Relaxed structures from a DFT study of an adlayer of Me-amd on Ru(10-15)

They can include metastable forms and reference structures, such as a clean host or a free molecule. Learned potentials proposed many of the starting structures, and made any amorphous part.

A slab (C32H72N16Ru100), relaxed in rev-vdW-DF2 with the first 50 atoms held:
220
Lattice="14.2115 0 0 -6.4626 11.9131 0 0 0 25" pbc="T T F"
Ru 7.378 0.919 6
Ru 6.086 3.301 6
Ru 4.793 5.684 6
Ru 3.501 8.067 6
Ru 2.208 10.449 6
Ru 0.273 0.148 6.134
Ru -1.02 2.53 6.134
Ru -2.312 4.913 6.134
Ru -3.605 7.296 6.134
Ru -4.897 9.678 6.134
Ru 4.793 1.058 6.803
Ru 3.501 3.441 6.803
Ru 2.208 5.824 6.803
Ru 0.916 8.206 6.803
Ru -0.377 10.589 6.803
Ru 11.899 0.287 6.937
Ru 10.607 2.67 6.937
Ru 9.314 5.053 6.937
Ru 8.022 7.435 6.937
Ru 6.729 9.818 6.937
Ru 2.208 1.198 7.607
Ru 0.916 3.581 7.607
Ru -0.377 5.963 7.607
Ru -1.669 8.346 7.607
Ru -2.962 10.729 7.607
Ru 9.314 0.427 7.741
Ru 8.022 2.81 7.741
Ru 6.729 5.192 7.741
Ru 5.437 7.575 7.741
Ru 4.144 9.957 7.741
Ru -0.377 1.338 8.411
Ru -1.669 3.72 8.411
Ru -2.962 6.103 8.411
Ru -4.254 8.485 8.411
Ru -5.547 10.868 8.411
Ru 6.729 0.567 8.544
Ru 5.437 2.949 8.544
Ru 4.144 5.332 8.544
Ru 2.852 7.714 8.544
Ru 1.559 10.097 8.544
Ru 11.25 1.477 9.214
Ru 9.957 3.86 9.214
Ru 8.665 6.242 9.214
Ru 7.372 8.625 9.214
Ru 6.08 11.008 9.214
Ru 4.144 0.706 9.348
Ru 2.852 3.089 9.348
Ru 1.559 5.471 9.348
Ru 0.267 7.854 9.348
Ru -1.026 10.237 9.348
Ru 8.667 1.615 9.998
Ru 7.392 4.002 9.998
Ru 6.079 6.387 10.02
Ru 4.791 8.76 10.011
Ru 3.498 11.138 9.982
Ru 1.564 0.865 10.13
Ru 0.274 3.247 10.118
Ru -1.014 5.617 10.142
Ru -2.304 7.996 10.12
Ru -3.588 10.406 10.14
Ru 6.059 1.735 10.783
Ru 4.768 4.157 10.766
Ru 3.485 6.517 10.809
Ru 2.193 8.889 10.77
Ru 0.889 11.274 10.761
Ru 13.166 0.973 10.946
Ru 9.308 8.111 10.946
Ru 8.02 10.515 10.94
Ru 11.873 3.363 10.965
Ru 10.591 5.733 10.99
Ru 3.486 1.882 11.643
Ru 2.183 4.302 11.633
Ru -1.674 11.444 11.648
Ru 10.542 1.049 11.731
Ru 8.026 5.9 11.682
Ru 0.906 6.66 11.661
Ru 6.727 8.268 11.706
Ru -0.383 9.045 11.654
Ru 5.46 10.639 11.677
Ru 9.293 3.482 11.758
Ru -0.453 4.415 12.339
Ru -1.704 6.772 12.345
Ru -3 9.173 12.304
Ru 0.82 2.086 12.362
Ru 6.63 3.593 12.407
Ru 2.749 10.716 12.429
Ru -4.309 11.624 12.381
Ru 7.986 1.219 12.511
Ru 5.398 5.965 12.527
Ru 4.073 8.38 12.47
Ru 8.649 9.295 13.12
Ru 7.48 11.711 13.126
Ru 12.416 2.113 13.174
Ru 4.124 3.787 13.215
Ru 11.327 4.599 13.216
Ru 10.076 7.062 13.218
Ru 1.488 8.594 13.325
Ru 0.3 10.983 13.262
Ru 5.463 1.386 13.36
Ru 2.888 6.232 13.378
N 10.581 1.047 13.826
N 8.943 2.783 13.756
H 5.165 11.13 13.965
H -2.437 9.702 14.123
H 6.866 3.256 14.231
H 8.148 4.652 14.184
H 4.882 8.243 14.168
C 9.419 1.646 14.344
H 3.34 10.994 14.308
N 1.098 2.499 14.397
C 7.955 3.605 14.425
H -0.148 4.195 14.438
H 8.031 6.527 14.428
H 6.825 7.776 14.436
C 4.285 11.627 14.41
N 1.608 0.268 14.546
N 6.03 5.88 14.547
H 1.613 4.504 14.611
H -0.498 6.877 14.579
H -1.144 8.668 14.759
H -3.907 10.375 14.82
C 0.802 3.808 14.897
C 7.053 6.808 14.89
N -0.838 10.727 14.924
C -1.678 9.59 14.956
C 1.454 1.489 15.148
N 4.668 4.155 15.129
H 1.051 6.208 15.113
C 4.219 8.278 15.101
H 3.56 9.162 15.139
N 8.498 9.065 15.192
H 6.664 10.043 15.153
N 12.538 2.3 15.306
N 11.122 4.152 15.323
C 0.3 6.975 15.347
N 3.503 7.039 15.299
N -3.947 7.569 15.299
N 0.932 8.279 15.291
H 13.365 0.391 15.442
C -4.032 11.302 15.36
H 7.934 3.499 15.512
C 5.535 5.09 15.496
H 4.408 11.625 15.503
H -3.053 11.775 15.5
N 5.835 1.008 15.562
H 9.432 5.365 15.645
H -2.342 6.263 15.604
C 9.05 1.263 15.742
H 3.896 2.345 15.701
H 8.635 0.245 15.774
H 5.03 8.439 15.828
H 2.813 3.765 15.935
C 9.389 8.376 15.913
H -2.282 9.533 15.865
C 7.41 9.724 15.894
C -0.904 11.656 15.88
C 11.878 3.24 15.964
C 3.834 3.394 16.013
H 0.648 3.877 15.985
H 7.209 6.934 15.971
C 12.911 1.143 16.099
C -2.849 7.076 16.126
H 8.314 1.936 16.162
C 10.032 4.627 16.178
H -0.125 6.715 16.326
H -2.109 7.851 16.338
H 9.943 1.297 16.389
H 6.324 2.859 16.408
C 1.179 8.952 16.45
N 1.989 9.984 16.448
H 7.74 10.622 16.447
H -4.453 11.064 16.353
H 9.398 3.784 16.492
H 12.035 0.678 16.588
C 1.669 1.575 16.647
C 3.228 6.703 16.596
H 6.905 9.054 16.616
C 6.1 1.843 16.728
H -0.595 1.368 16.904
H 2.729 1.464 16.906
C 6.01 5.217 16.928
N 2.439 5.692 16.864
H 7.068 4.916 17.018
H 1.323 2.526 17.062
H 4.096 3.481 17.076
H 10.367 5.088 17.115
H -3.185 6.714 17.107
H 1.152 0.755 17.161
H 6.948 1.461 17.321
H 5.947 6.252 17.28
C -1.257 11.288 17.305
H 5.248 1.898 17.422
C 9.433 8.517 17.422
H -1.536 10.238 17.404
C 11.961 3.28 17.482
H -0.591 8.326 17.543
H 4.526 8.273 17.522
H 5.422 4.598 17.612
H 3.4 11.027 17.569
C 0.485 8.46 17.716
C 2.38 10.617 17.686
H -2.083 11.906 17.69
H -1.317 2.831 17.837
H -2.277 4.317 17.84
C 3.808 7.487 17.773
H -3.774 8.823 17.753
H 8.722 9.26 17.793
H 9.214 7.557 17.919
H 11.13 2.74 17.968
H 0.871 7.486 18.041
H -0.392 11.461 17.963
H 1.738 11.484 17.953
C 2.234 5.272 18.225
H 1.396 4.553 18.261
H 2.993 7.97 18.328
H 4.286 6.794 18.48
H 0.599 9.174 18.538
H 2.411 9.961 18.574
H 3.114 4.745 18.661
H 1.988 6.079 18.947
